Relaxed structures from a DFT study of an N vacancy near the interface of Si3N4 on the polar faces of GaN

They can include metastable forms and reference structures, such as a clean host or a free molecule. Learned potentials proposed many of the starting structures, and made any amorphous part.

A periodic cell (Ga150H42N291Si100, charge +3), relaxed in HSE06:
583
Lattice="11.0371 11.4701 0 -11.9201 11.4701 0 -0.2932 -0.2245 23.9293" pbc="T T T"
H -4.239 10.302 0.023
H 7.245 10.277 0.037
N -1.76 12.702 0.446
N 9.719 12.701 0.446
N 0.03 6.63 0.536
N -0.413 18.1 0.547
N -2.295 4.405 0.681
N -2.736 15.876 0.693
N 0.762 3.567 0.833
N 2.167 8.859 0.837
N -0.94 9.637 0.787
N -7.175 11.088 0.777
N 4.305 11.089 0.776
N -4.926 13.437 0.826
N 6.553 13.436 0.822
N -8.081 14.184 0.839
N 3.399 14.185 0.836
N 0.321 15.036 0.836
N -5.787 16.453 0.77
N 5.689 16.451 0.757
N 1.724 20.328 0.84
N -1.384 21.103 0.803
N 3.056 5.778 0.893
N -3.174 7.358 0.925
N -6.214 8.079 0.898
N 5.271 8.081 0.916
N -10.235 11.903 0.868
N 1.244 11.904 0.866
N 2.614 17.247 0.892
N -4.062 10.403 1.01
N 7.417 10.397 1.023
N -3.614 18.827 0.952
Ga -3.179 13.967 1.247
Ga 8.299 13.973 1.246
Ga -1.345 7.841 1.343
Ga -2.249 10.971 1.313
Ga 9.23 10.975 1.315
Ga 0.402 1.684 1.356
Ga -0.528 4.877 1.408
Ga -3.633 5.563 1.448
Ga 4.753 6.262 1.414
Ga 1.777 7.032 1.361
Ga 0.838 10.183 1.388
Ga -5.391 11.739 1.446
Ga 6.086 11.741 1.444
Ga -8.543 12.371 1.45
Ga 2.936 12.373 1.45
Ga -0.04 13.151 1.358
Ga -6.232 14.643 1.406
Ga 5.249 14.646 1.403
Ga -0.965 16.344 1.413
Ga 4.314 17.733 1.41
Ga 1.341 18.501 1.364
Ga -1.784 19.307 1.361
Ga 0.4 21.653 1.392
Ga 2.58 4.082 1.462
Ga -7.561 9.338 1.491
Ga 3.914 9.341 1.493
Ga 2.142 15.551 1.463
Ga -4.074 17.03 1.466
Ga -4.479 8.614 1.557
Ga 7.002 8.613 1.584
N 0.353 1.745 3.339
N -0.513 4.835 3.333
N -1.375 7.848 3.309
N -2.261 10.939 3.297
N 9.219 10.941 3.305
N -0.089 13.215 3.341
N -3.123 13.975 3.275
N 8.355 13.978 3.271
N -0.952 16.303 3.342
N -1.818 19.316 3.342
N 2.567 4.001 3.409
N -3.604 5.552 3.373
N 4.813 6.318 3.394
N 1.688 7.093 3.353
N -7.57 9.365 3.414
N 3.907 9.367 3.417
N 0.812 10.124 3.365
N -5.388 11.666 3.404
N 6.089 11.667 3.406
N -8.445 12.418 3.406
N 3.034 12.42 3.406
N -6.269 14.731 3.374
N 5.21 14.735 3.369
N 2.127 15.471 3.411
N -4.045 17.022 3.405
N 4.375 17.789 3.385
N 1.249 18.562 3.358
N 0.372 21.594 3.371
N -4.477 8.614 3.463
N 7.005 8.612 3.501
Ga -4.909 13.464 3.946
Ga 6.57 13.473 3.945
Ga 0.798 3.514 3.989
Ga -2.269 4.273 3.971
Ga 3.015 5.807 3.968
Ga -0.057 6.603 4.008
Ga -3.128 7.336 4.007
Ga 2.115 8.864 4.016
Ga -0.952 9.646 3.968
Ga -4.023 10.427 4
Ga 7.456 10.442 3.999
Ga -10.238 11.926 3.974
Ga 1.24 11.922 3.975
Ga -1.829 12.703 3.987
Ga 9.649 12.716 3.985
Ga -8.024 14.204 4.02
Ga 3.46 14.206 4.021
Ga 0.363 14.977 3.994
Ga -2.702 15.729 3.972
Ga -5.829 16.495 4.011
Ga 5.663 16.503 4.011
Ga 2.587 17.276 3.969
Ga -0.485 18.066 4.011
Ga -3.568 18.803 4.03
Ga 1.683 20.334 4.018
Ga -1.388 21.127 3.968
Ga -6.248 8.085 4.051
Ga 5.214 8.084 4.051
Ga -7.135 11.157 4.05
Ga 4.341 11.162 4.052
N -2.265 4.278 5.928
N 3.017 5.807 5.946
N -0.953 9.647 5.933
N -4.914 13.457 5.931
N 6.564 13.463 5.929
N -2.699 15.735 5.94
N 2.583 17.275 5.946
N -1.389 21.129 5.945
N -1.388 1.227 5.958
N 0.805 3.513 5.951
N -5.363 5.035 5.957
N -0.07 6.584 5.959
N -3.137 7.345 5.953
N -6.252 8.097 5.99
N 5.211 8.097 6.001
N -9.349 8.876 5.975
N 2.123 8.877 5.971
N -4.026 10.415 5.957
N 7.453 10.429 5.968
N -7.136 11.16 5.999
N 4.341 11.162 6.004
N -10.235 11.931 5.959
N 1.245 11.929 5.958
N -1.827 12.691 5.959
N -8.024 14.213 5.978
N 3.459 14.214 5.978
N 0.365 14.983 5.959
N -5.82 16.498 5.968
N -0.499 18.048 5.975
N -3.581 18.814 6.038
Ga 6.962 8.664 6.524
Ga -4.052 16.97 6.514
Ga 0.379 1.738 6.612
Ga -2.718 2.502 6.574
Ga 2.569 4.025 6.587
Ga -0.503 4.792 6.58
Ga -3.594 5.557 6.553
Ga -6.69 6.302 6.587
Ga 4.766 6.298 6.591
Ga 1.702 7.086 6.582
Ga -1.38 7.878 6.591
Ga -4.474 8.624 6.567
Ga -7.579 9.372 6.604
Ga 3.874 9.382 6.606
Ga -10.657 10.161 6.611
Ga 0.8 10.155 6.608
Ga -2.265 10.906 6.601
Ga 9.217 10.927 6.603
Ga -5.361 11.674 6.589
Ga 6.108 11.698 6.591
Ga -8.475 12.434 6.608
Ga 2.999 12.44 6.613
Ga -0.061 13.199 6.614
Ga -3.158 13.946 6.579
Ga -6.257 14.697 6.58
Ga 5.229 14.722 6.579
Ga 2.138 15.494 6.589
Ga -0.935 16.252 6.591
Ga 1.289 18.556 6.588
Ga -1.768 19.363 6.555
N -2.721 2.501 8.533
N -0.489 4.793 8.537
N -3.6 5.569 8.494
N -6.69 6.292 8.54
N 1.712 7.09 8.531
N -1.372 7.906 8.546
N -4.483 8.63 8.516
N 6.981 8.64 8.548
N -3.164 13.969 8.546
N -6.257 14.703 8.543
N 5.221 14.712 8.537
N -4.053 17.015 8.517
N 1.274 18.561 8.542
N 0.386 1.73 8.594
N 2.573 4.022 8.553
N 4.783 6.293 8.556
N -7.587 9.358 8.551
N 3.886 9.361 8.555
N -10.666 10.146 8.595
N 0.811 10.154 8.587
N -2.267 10.909 8.568
N 9.212 10.913 8.578
N -5.372 11.666 8.559
N 6.105 11.667 8.567
N -8.475 12.435 8.57
N 3.002 12.439 8.577
N -0.054 13.202 8.596
N 2.133 15.492 8.555
N -0.936 16.267 8.561
N -1.811 19.38 8.59
Ga -3.595 18.821 8.664
Ga -2.275 4.31 9.117
Ga -5.348 5.022 9.146
Ga -0.063 6.602 9.13
Ga -3.146 7.357 9.113
Ga -6.24 8.083 9.131
Ga 5.202 8.083 9.13
Ga -2.708 15.752 9.123
Ga -5.826 16.475 9.134
Ga -0.478 18.062 9.131
Ga -1.394 1.246 9.189
Ga 0.826 3.521 9.23
Ga 2.991 5.8 9.192
Ga -9.336 8.864 9.215
Ga 2.115 8.861 9.207
Ga -4.036 10.394 9.181
Ga 7.448 10.426 9.176
Ga -7.158 11.141 9.167
Ga 4.311 11.148 9.168
Ga -1.829 12.688 9.181
Ga -4.932 13.441 9.181
Ga 6.55 13.467 9.17
Ga -8.037 14.218 9.198
Ga 3.457 14.224 9.207
Ga 0.4 14.978 9.235
Ga 2.584 17.267 9.185
Ga -0.938 9.676 9.275
Ga -10.212 11.922 9.263
Ga 1.263 11.912 9.276
Ga -1.372 21.183 9.278
N -2.28 4.347 11.043
N -3.134 7.378 11.029
N -1.419 1.251 11.133
N -5.33 4.986 11.1
N 2.994 5.808 11.144
N -0.067 6.635 11.051
N -6.228 8.045 11.071
N 5.228 8.047 11.081
N -7.199 11.095 11.108
N 4.286 11.088 11.115
N -1.846 12.702 11.127
N 6.555 13.453 11.142
N -2.73 15.823 11.063
N -5.828 16.439 11.1
N 2.583 17.259 11.137
N -0.486 18.107 11.065
N 0.823 3.534 11.232
N -9.328 8.834 11.184
N 2.121 8.831 11.17
N -4.048 10.394 11.155
N 7.455 10.41 11.164
N -10.197 11.918 11.246
N -4.927 13.435 11.161
N -8.047 14.229 11.158
N 3.456 14.225 11.168
N 0.382 15.006 11.235
N -0.927 9.74 11.315
N 1.279 11.896 11.265
N -1.357 21.27 11.326
Ga -2.702 2.586 11.692
Ga -0.525 4.873 11.652
Ga -3.602 5.628 11.713
Ga 4.755 6.245 11.726
Ga -6.659 6.251 11.705
Ga -1.393 7.893 11.732
Ga -4.475 8.582 11.703
Ga -7.523 9.281 11.747
Ga -5.441 11.611 11.72
Ga 6.013 11.702 11.714
Ga -3.133 13.976 11.703
Ga -0.946 16.332 11.672
Ga 0.352 1.729 11.845
Ga 1.65 7.052 11.818
Ga 3.86 9.302 11.757
Ga -0.082 13.179 11.847
Ga -6.303 14.618 11.79
Ga 5.222 14.706 11.774
Ga 1.315 18.508 11.825
Ga 2.585 4.055 11.927
Ga 6.714 8.866 11.86
Ga -2.349 10.984 11.864
Ga 9.134 11.056 11.932
Ga -8.426 12.436 11.855
Ga 3.044 12.441 11.86
Ga 2.171 15.514 11.928
Ga -4.181 16.718 11.882
Ga -1.399 19.513 11.899
Ga 0.909 10.105 12.014
Ga -10.446 10.174 12.035
H 0.216 1.496 13.383
H -8.202 12.571 13.435
H 3.35 12.582 13.444
H -0.238 13 13.388
N -2.532 2.957 13.542
N 6.99 8.196 13.546
N 5.692 11.467 13.543
N -2.966 14.421 13.547
N -0.685 5.196 13.584
N -3.396 5.775 13.627
N 5.049 6.043 13.598
N -6.466 6.096 13.6
N -1.485 7.813 13.627
N -4.496 8.278 13.592
N -5.812 11.469 13.553
N -1.084 16.653 13.601
N -3.774 17.233 13.617
N -1.901 19.262 13.646
N 1.392 7.122 13.737
N 4.064 8.643 13.734
N -7.415 8.681 13.738
N 0.959 18.621 13.732
N 2.943 4.269 13.799
N 2.504 15.751 13.8
N -2.887 11.463 13.935
N 8.6 11.468 13.942
N -6.351 14.572 13.868
N 5.134 14.596 13.862
H -0.021 4.531 14.009
N -9.906 9.825 13.961
N 1.58 9.807 13.953
H -0.419 15.979 14.026
Si -2.325 4.578 14.079
H -7.198 9.613 14.122
H 4.274 9.564 14.146
H -5.382 14.815 14.099
H 6.103 14.847 14.087
Si -2.7 16.017 14.108
Si -3.079 7.415 14.153
Si 5.471 7.548 14.212
Si -5.978 7.602 14.197
Si -3.498 18.879 14.153
Si -0.228 6.83 14.268
Si -0.618 18.265 14.313
Si -7.38 16.073 14.374
Si 4.111 16.115 14.361
H 0.452 2.649 14.467
Si 2.37 8.321 14.489
H -2.146 10.967 14.483
H 9.341 10.994 14.515
H 0.029 14.103 14.486
Si 1.961 19.822 14.492
Si -4.512 11.163 14.622
Si 6.975 11.208 14.641
Si -6.307 12.781 14.602
Si 5.148 12.801 14.577
Si -3.071 13.17 14.719
Si 8.401 13.214 14.721
N 0.551 3.398 15.153
N 0.121 14.863 15.162
Si 2.17 3.906 15.279
Si -10.578 10.603 15.264
Si 0.906 10.588 15.252
N -4.651 12.838 15.278
N 6.819 12.855 15.278
Si 1.747 15.372 15.28
N -10.394 12.276 15.511
N 1.088 12.266 15.5
N -2.277 4.315 15.741
N -0.795 10.635 15.671
N -1.244 22.117 15.674
N -8.547 14.211 15.842
N 2.938 14.2 15.837
N -2.696 15.789 15.762
N -3.447 19.318 15.839
N -1.372 1.837 15.906
N -5.785 7.644 15.904
N 5.707 7.638 15.898
N -3.011 7.851 15.856
N -4.888 10.169 15.929
N 6.598 10.162 15.908
N -7.258 11.93 15.905
N 4.221 11.921 15.892
N -1.805 13.298 15.901
N -0.392 6.779 16.012
N -0.83 18.239 16.028
N -7.213 16.293 16.091
N 4.259 16.295 16.087
Si -0.863 3.462 16.176
N -8.672 8.04 16.167
N 2.815 8.029 16.163
Si -1.286 14.91 16.196
Si -0.095 0.806 16.29
Si -0.531 12.257 16.284
Si 2.583 12.641 16.279
Si -8.894 12.65 16.284
H -2.456 5.09 16.365
N 1.949 5.251 16.402
Si -4.439 8.581 16.445
Si 7.044 8.586 16.447
H -2.851 16.569 16.388
N 1.509 16.722 16.401
Si -1.675 7.574 16.901
Si -7.098 7.924 16.905
Si 4.382 7.917 16.904
N -10.192 10.016 16.89
N 1.297 10.013 16.886
Si -6.2 10.86 16.929
Si 5.276 10.859 16.918
Si -2.113 19.046 16.913
Si -7.386 14.804 16.994
Si 4.094 14.803 16.984
H -5.498 13.52 17.079
H 5.978 13.517 17.069
Si 3.441 5.386 17.209
Si 0.491 5.747 17.158
Si 3.006 16.859 17.208
Si 0.061 17.202 17.18
Si -0.357 10.184 17.297
Si -0.806 21.665 17.3
N -7.235 9.573 17.52
N 4.254 9.565 17.511
N -0.408 4.211 17.613
Si -8.966 9.161 17.605
Si 2.516 9.155 17.602
N -0.841 15.673 17.627
N -6.233 13.817 17.723
N 5.242 13.811 17.713
H -4.664 6.045 17.843
H -5.105 17.508 17.846
N -1.174 8.905 17.934
N -9.328 12.826 17.924
N 2.146 12.823 17.919
N -1.623 20.38 17.932
N -0.142 0.31 18.001
N -0.579 11.773 17.998
N -2.076 6.423 18.09
N 4.073 6.69 18.098
N 7.092 8.761 18.15
N -2.52 17.889 18.089
N 3.62 18.166 18.101
N 3.497 3.998 18.204
N -4.397 8.764 18.154
N -5.077 11.586 18.176
N 6.4 11.579 18.165
N 3.055 15.465 18.196
H -9.861 12.08 18.344
H 1.607 12.08 18.336
N 0.606 6.745 18.584
N 0.161 18.215 18.591
H -3.201 13.611 18.745
H 8.282 13.616 18.728
Si -3.547 5.987 18.801
Si -3.99 17.451 18.808
Si -4.109 10.357 18.881
Si 7.37 10.359 18.88
Si -9.241 14.193 18.947
Si 2.239 14.19 18.941
N -1.82 2.206 19.116
Si -1.414 3.888 19.055
N -2.258 13.671 19.115
Si -1.853 15.35 19.069
Si -6.023 12.741 19.161
Si 5.452 12.742 19.153
N -3.118 4.422 19.34
N -9.369 8.842 19.332
N 2.117 8.841 19.328
Si -1.11 0.683 19.424
Si -0.908 6.509 19.377
Si -1.548 12.145 19.421
N -3.557 15.889 19.35
Si -1.351 17.976 19.384
N -2.497 10.668 19.492
N 8.981 10.67 19.491
Si -1.369 9.291 19.636
Si -1.813 20.764 19.641
Si -4.973 8.119 19.721
Si 6.506 8.118 19.723
Si 4.281 6.269 19.828
Si 3.84 17.742 19.827
Si 1.606 7.26 19.936
N 4.541 11.388 19.949
Si 1.165 18.732 19.943
N 1.31 3.026 19.972
N -6.94 11.392 19.954
N 0.875 14.497 19.973
N -0.54 4.974 20.075
N -8.086 13.75 20.112
N 3.4 13.743 20.1
N -0.981 16.443 20.082
N -3.978 6.854 20.249
N -6.489 16.366 20.179
N 4.987 16.365 20.172
N 2.569 5.857 20.265
N -1.582 7.769 20.316
N -6.582 7.92 20.268
N 4.898 7.919 20.265
N -4.835 9.748 20.318
N 6.646 9.746 20.315
N 2.125 17.327 20.269
N -4.419 18.323 20.251
N -2.028 19.24 20.316
Si -4.363 4.04 20.438
N -5.513 13.943 20.369
N 5.967 13.942 20.359
Si -4.806 15.509 20.447
N -9.778 11.786 20.5
N 1.703 11.786 20.499
Si 1.132 4.654 20.614
N -0.022 9.886 20.577
Si -9.757 10.061 20.576
Si 1.722 10.06 20.571
Si 0.696 16.124 20.62
N -0.466 21.356 20.581
Si -6.692 9.733 20.803
Si 4.785 9.732 20.801
Si -8.143 12.191 20.803
Si 3.337 12.188 20.799
Si -7.017 14.826 20.762
Si 4.463 14.824 20.754
N -0.484 0.928 21.138
Si 1.135 1.596 21.056
H -0.38 10.694 21.099
N -0.924 12.4 21.138
Si 0.695 13.065 21.056
H -0.823 22.17 21.097
Si -2.785 7.367 21.47
N 0.698 7.357 21.543
H 0.152 8.216 21.493
Si -3.227 18.837 21.476
N 0.253 18.828 21.548
H -0.291 19.689 21.499
N -8.337 9.884 21.666
N 3.143 9.884 21.665
Si -4.212 10.086 21.916
Si 7.264 10.087 21.918
N -3.546 11.743 22.149
N -4.114 4.297 22.173
N 7.932 11.742 22.151
N -4.555 15.769 22.182
N 0.778 4.825 22.322
N -3.276 8.736 22.323
N 8.199 8.735 22.328
N 0.336 16.297 22.327
N -1.931 6.02 22.358
N -5.945 10.142 22.401
N 5.533 10.14 22.4
N -7.4 15.097 22.418
N 4.076 15.095 22.409
N -2.374 17.493 22.366
Si -1.669 1.252 22.504
N 1.677 2.296 22.54
N -1.355 3.026 22.524
H -4.352 12.291 22.466
H 7.126 12.291 22.465
N -7.845 12.403 22.476
N 3.635 12.403 22.472
Si -2.111 12.722 22.504
N 1.236 13.767 22.54
N -1.798 14.499 22.527
H -5.993 6.113 22.558
H 5.487 6.114 22.57
Si -0.166 6.229 22.639
Si -0.608 17.7 22.646
Si -2.508 4.391 22.834
Si -2.949 15.862 22.843
Si -6.133 16.187 22.945
Si 5.344 16.187 22.934
Si 0.38 3.348 23.04
Si -7.422 10.823 22.955
Si 4.056 10.823 22.954
Si -8.492 13.87 23.046
Si 2.988 13.87 23.044
Si -0.061 14.817 23.043
H 1.93 8.636 23.746
H -1.303 9.397 23.697
H 1.486 20.106 23.749
H -1.748 20.855 23.713
H -3.519 7.296 23.845
H -6.467 7.91 23.81
H 5.029 7.915 23.829
H -3.959 18.764 23.871
